Relaxed surfaces of UGa2O6 (P-31m)

Miller indices refer to the conventional cell with roughly a = 5.0 Å, c = 4.6 Å. A slab's termination, or an adsorbate's site, needn't be the most stable one. Unless it was free, the lattice is the bulk crystal's, which may come from another functional.

A (10-11) slab (8 Ga, 24 O and 4 U atoms), relaxed in r2SCAN+rVV10:
36
Lattice="4.9905 0 0 2.4952 6.3274 0 0 0 28.7175" pbc="T T F"
O 0.654 0.276 7.92
O 5.856 5.176 8.65
O 4.042 2.212 9.153
Ga 4.837 3.898 9.332
U 4.825 0.099 9.493
O 3.189 4.458 9.911
Ga 2.543 2.712 10.29
O 1.802 0.961 10.379
O 5.829 3.438 10.916
O 6.634 6.229 11.458
O 3.334 2.47 12.017
Ga 2.471 0.65 12.166
O 4.141 5.235 12.523
U 5.006 3.342 12.867
O 0.871 1.429 13.02
Ga 2.49 6.018 13.244
O 1.718 4.261 13.63
O 3.351 0.517 13.953
O 4.134 3.281 14.765
O 3.272 5.865 15.087
Ga 2.5 4.109 15.473
O 1.624 2.37 15.698
U 2.48 0.457 15.85
O 5.84 4.891 16.194
Ga 5.015 3.149 16.551
O 4.152 1.328 16.701
O 3.347 3.897 17.259
O 1.657 0.361 17.802
O 5.683 2.837 18.338
Ga 4.942 1.087 18.428
O 6.792 5.669 18.806
U 2.661 3.7 19.225
Ga 5.144 6.228 19.386
O 3.444 1.587 19.564
O 4.125 4.95 20.068
O 1.841 3.522 20.798

A (11-20) slab (10 Ga, 30 O and 5 U atoms), relaxed in r2SCAN+rVV10:
45
Lattice="4.6214 0 0 0 8.6438 0 0 0 27.1047" pbc="T T F"
O 1.931 4.322 7.529
O 1.069 1.41 7.702
O 1.069 7.234 7.702
U 4.615 0 8.543
Ga 2.08 2.835 8.506
Ga 2.08 5.809 8.506
O 3.355 1.515 9.176
O 3.355 7.129 9.176
O 3.629 4.322 9.556
O 1.281 0 10.222
O 1.255 2.81 10.186
O 1.255 5.833 10.186
Ga 2.324 1.434 11.029
Ga 2.324 7.21 11.029
U 0.015 4.322 11.137
O 3.436 0 11.721
O 3.366 2.782 11.94
O 3.366 5.862 11.94
O 1.213 1.434 12.697
O 1.213 7.21 12.697
O 1.211 4.322 12.796
U 0 0 13.552
Ga 2.311 2.837 13.552
Ga 2.311 5.807 13.552
O 3.41 4.322 14.309
O 3.408 1.434 14.408
O 3.408 7.21 14.408
O 1.255 2.782 15.165
O 1.255 5.862 15.165
O 1.185 0 15.383
U 4.606 4.322 15.968
Ga 2.298 1.434 16.076
Ga 2.298 7.21 16.076
O 3.34 0 16.882
O 3.366 2.81 16.919
O 3.366 5.833 16.919
O 0.992 4.322 17.549
O 1.267 1.515 17.928
O 1.267 7.129 17.928
U 0.007 0 18.562
Ga 2.542 2.835 18.599
Ga 2.542 5.809 18.599
O 3.552 1.41 19.403
O 3.552 7.234 19.403
O 2.69 4.322 19.576

A (2-1-12) slab (14 Ga, 42 O and 7 U atoms), relaxed in r2SCAN+rVV10:
63
Lattice="6.8016 0 0 0 8.6438 0 0 0 29.704" pbc="T T F"
O 0.435 0 7.927
O 5.084 1.348 9.254
O 5.084 7.296 9.254
U 6.673 0 9.617
O 5.479 4.322 9.751
O 1.612 1.606 9.938
O 1.612 7.038 9.938
Ga 3.469 1.509 9.959
Ga 3.469 7.135 9.959
O 3.42 2.942 11.128
O 3.42 5.702 11.128
O 3.501 0 11.195
Ga 1.593 2.739 11.529
U 5.048 4.322 11.485
Ga 1.593 5.905 11.529
O 6.371 0 11.741
O 6.516 2.718 11.693
O 6.516 5.926 11.693
O 1.641 4.322 12.695
O 1.687 1.43 12.916
O 1.687 7.213 12.916
Ga 6.507 1.422 13.089
Ga 6.507 7.221 13.089
U 3.149 0 13.237
O 4.591 1.519 13.464
O 4.56 4.322 13.509
O 4.591 7.125 13.464
O 6.66 0 14.427
O 6.665 2.866 14.517
O 6.665 5.778 14.517
Ga 4.71 2.892 14.852
U 1.309 4.322 14.852
Ga 4.71 5.752 14.852
O 2.755 2.866 15.187
O 2.755 5.778 15.187
O 2.76 0 15.277
O 4.829 1.519 16.24
O 4.86 4.322 16.195
O 4.829 7.125 16.24
U 6.271 0 16.467
Ga 2.913 1.422 16.615
Ga 2.913 7.221 16.615
O 0.931 1.43 16.788
O 0.931 7.213 16.788
O 0.977 4.322 17.009
O 3.049 0 17.963
O 2.904 2.718 18.011
O 2.904 5.926 18.011
Ga 1.025 2.739 18.175
U 4.372 4.322 18.219
Ga 1.025 5.905 18.175
O 5.92 0 18.509
O 6 2.942 18.576
O 6 5.702 18.576
Ga 5.951 1.509 19.745
Ga 5.951 7.135 19.745
O 1.006 1.606 19.766
O 1.006 7.038 19.766
O 3.941 4.322 19.953
U 2.747 0 20.087
O 4.336 1.348 20.45
O 4.336 7.296 20.45
O 2.184 0 21.777

A (11-22) slab (14 Ga, 42 O and 7 U atoms), relaxed in r2SCAN+rVV10:
63
Lattice="6.8016 0 0 0 8.6438 0 0 0 28.5464" pbc="T T F"
O 0.962 1.673 8.406
O 0.962 6.97 8.406
O 3.008 0 8.519
U 0.778 0 9.127
O 5.34 0 9.335
O 4.705 2.967 9.315
O 4.705 5.677 9.315
Ga 4.038 1.314 9.357
Ga 4.038 7.33 9.357
O 0.283 4.322 10.487
O 0.254 1.511 10.79
U 4.969 4.322 10.777
O 0.254 7.133 10.79
O 2.937 1.435 10.94
Ga 1.523 2.874 10.919
O 2.763 4.322 10.859
Ga 1.523 5.769 10.919
O 2.937 7.209 10.94
O 5.134 0 12.317
O 5.139 2.869 12.321
O 5.139 5.775 12.321
U 3.115 0 12.596
Ga 6.51 1.471 12.56
Ga 6.51 7.172 12.56
O 1.141 2.859 12.823
O 1.141 5.785 12.823
O 1.126 0 12.877
O 3.405 4.322 14
O 3.351 1.473 14.096
O 3.351 7.171 14.096
Ga 4.71 2.901 14.273
U 1.309 4.322 14.273
Ga 4.71 5.742 14.273
O 6.07 1.473 14.45
O 6.015 4.322 14.546
O 6.07 7.171 14.45
O 1.492 0 15.669
O 1.478 2.859 15.723
O 1.478 5.785 15.723
U 6.305 0 15.951
Ga 2.91 1.471 15.986
Ga 2.91 7.172 15.986
O 4.286 0 16.23
O 4.281 2.869 16.225
O 4.281 5.775 16.225
O 6.483 1.435 17.606
Ga 1.096 2.874 17.627
Ga 1.096 5.769 17.627
O 6.483 7.209 17.606
O 6.657 4.322 17.688
O 2.364 1.511 17.756
U 4.451 4.322 17.77
O 2.364 7.133 17.756
O 2.335 4.322 18.06
O 4.08 0 19.211
Ga 5.382 1.314 19.189
O 4.715 2.967 19.232
O 4.715 5.677 19.232
Ga 5.382 7.33 19.189
U 1.841 0 19.42
O 6.412 0 20.027
O 1.657 1.673 20.141
O 1.657 6.97 20.141

A (10-11) slab (12 Ga, 36 O and 6 U atoms), relaxed in r2SCAN+rVV10 with the first 18 atoms held:
54
Lattice="4.9905 0 0 2.4952 6.3274 0 0 0 35.0307" pbc="T T F"
O 4.139 3.262 14.694
O 3.287 5.857 15.101
Ga 2.495 4.079 15.411
O 1.643 2.325 15.696
U 2.495 0.423 15.937
O 5.842 4.849 16.179
Ga 4.99 3.095 16.463
O 4.199 1.317 16.773
O 3.347 3.912 17.18
O 1.643 0.31 17.851
O 5.782 2.905 18.257
Ga 4.99 1.127 18.568
O 6.634 5.701 18.852
U 2.495 3.799 19.094
O 3.347 1.897 19.335
Ga 2.495 0.143 19.62
O 4.199 4.693 19.93
O 0.852 0.96 20.336
O 0.661 0.27 7.943
O 5.859 5.183 8.64
O 4.035 2.209 9.128
Ga 4.827 3.9 9.292
U 4.823 0.095 9.512
O 3.192 4.453 9.911
Ga 2.544 2.698 10.269
O 1.801 0.951 10.39
O 5.829 3.437 10.87
O 6.631 6.233 11.483
O 3.326 2.47 12.002
Ga 2.472 0.664 12.193
O 4.135 5.254 12.525
U 5.01 3.365 12.814
O 0.858 1.456 13.011
Ga 2.488 6.048 13.282
O 1.725 4.267 13.61
O 3.333 0.511 14.009
O 1.658 3.711 21.022
O 5.76 6.283 21.421
Ga 4.998 4.501 21.749
O 4.132 2.766 22.02
U 4.971 0.857 22.217
O 3.351 5.295 22.505
Ga 2.518 3.558 22.838
O 1.664 1.752 23.028
O 5.845 4.316 23.548
O 4.152 0.785 24.16
O 3.189 3.271 24.641
Ga 2.447 1.524 24.762
O 4.294 6.097 25.12
U 5.158 4.127 25.519
Ga 0.163 0.322 25.738
O 0.956 2.013 25.902
O 6.617 5.366 26.391
O 4.33 3.952 27.088
